Relaxed surfaces of KTaO3 (Pm-3m)

Miller indices refer to the conventional cell with roughly a = 4.0 Å. A slab's termination, or an adsorbate's site, needn't be the most stable one. Unless it was free, the lattice is the bulk crystal's, which may come from another functional.

A (100) slab (4 K, 12 O and 4 Ta atoms), relaxed in r2SCAN with the first 10 atoms held:
20
Lattice="3.9901 0 0 0 3.9901 0 0 0 29.5253" pbc="T T F"
K 0 0 11.77
O 1.995 1.995 11.77
O 1.995 0 13.765
O 0 1.995 13.765
Ta 1.995 1.995 13.765
K 0 0 15.76
O 1.995 1.995 15.76
O 1.995 0 17.755
O 0 1.995 17.755
Ta 1.995 1.995 17.755
K 0 0 7.567
O 1.995 1.995 7.755
Ta 1.995 1.995 9.595
O 1.995 0 9.744
O 0 1.995 9.744
K 0 0 19.792
O 1.995 1.995 19.892
Ta 1.995 1.995 21.729
O 1.995 0 21.968
O 0 1.995 21.968

A (100) slab (16 K, 48 O and 16 Ta atoms), relaxed in r2SCAN:
80
Lattice="5.6428 0 0 0 11.2857 0 0 0 31.5203" pbc="T T F"
K 0 0.004 7.473
K 2.821 2.817 7.473
O 2.821 0.109 7.623
O 0 2.713 7.623
Ta 0 2.834 9.415
Ta 2.821 11.273 9.415
O 1.462 4.277 9.546
O 4.181 4.277 9.546
O 1.359 9.83 9.546
O 4.284 9.83 9.546
O 1.411 7.054 9.584
O 4.232 7.054 9.584
O 1.411 1.411 9.652
O 4.232 1.411 9.652
Ta 2.821 5.667 9.873
Ta 0 8.44 9.873
K 0 0.046 11.596
K 2.821 2.775 11.596
O 0 2.878 11.718
K 0 5.611 11.727
O 2.821 5.658 11.695
O 0 8.449 11.695
K 2.821 8.496 11.727
O 2.821 11.229 11.718
Ta 2.821 0 13.578
Ta 0 2.821 13.578
O 1.411 1.411 13.708
O 4.232 1.411 13.708
O 1.416 4.243 13.738
O 4.226 4.243 13.738
O 1.411 7.054 13.723
O 4.232 7.054 13.723
O 1.405 9.864 13.738
O 4.238 9.864 13.738
Ta 2.821 5.64 13.891
Ta 0 8.467 13.891
K 0 0.006 15.708
K 2.821 2.815 15.708
O 2.821 0.009 15.761
O 0 2.812 15.761
K 0 5.649 15.812
O 2.821 5.652 15.76
O 0 8.455 15.76
K 2.821 8.458 15.812
Ta 0 2.825 17.629
Ta 2.821 11.282 17.629
O 1.411 1.411 17.797
O 4.232 1.411 17.797
O 1.405 4.221 17.783
O 4.238 4.221 17.783
O 1.411 7.054 17.812
O 4.232 7.054 17.812
O 1.416 9.886 17.783
O 4.226 9.886 17.783
Ta 2.821 5.643 17.942
Ta 0 8.464 17.942
O 2.821 0.015 19.826
O 0 2.807 19.826
K 2.821 2.853 19.793
O 2.821 5.586 19.802
O 0 8.521 19.802
K 0 11.254 19.793
K 0 5.689 19.924
K 2.821 8.418 19.924
Ta 2.821 0.024 21.647
Ta 0 2.798 21.647
O 1.411 1.411 21.937
O 4.232 1.411 21.937
O 1.411 7.054 21.868
O 4.232 7.054 21.868
O 1.359 4.187 21.974
O 4.284 4.187 21.974
O 1.462 9.92 21.974
O 4.181 9.92 21.974
Ta 2.821 5.63 22.105
Ta 0 8.477 22.105
O 2.821 5.752 23.897
O 0 8.356 23.897
K 0 5.647 24.047
K 2.821 8.46 24.047
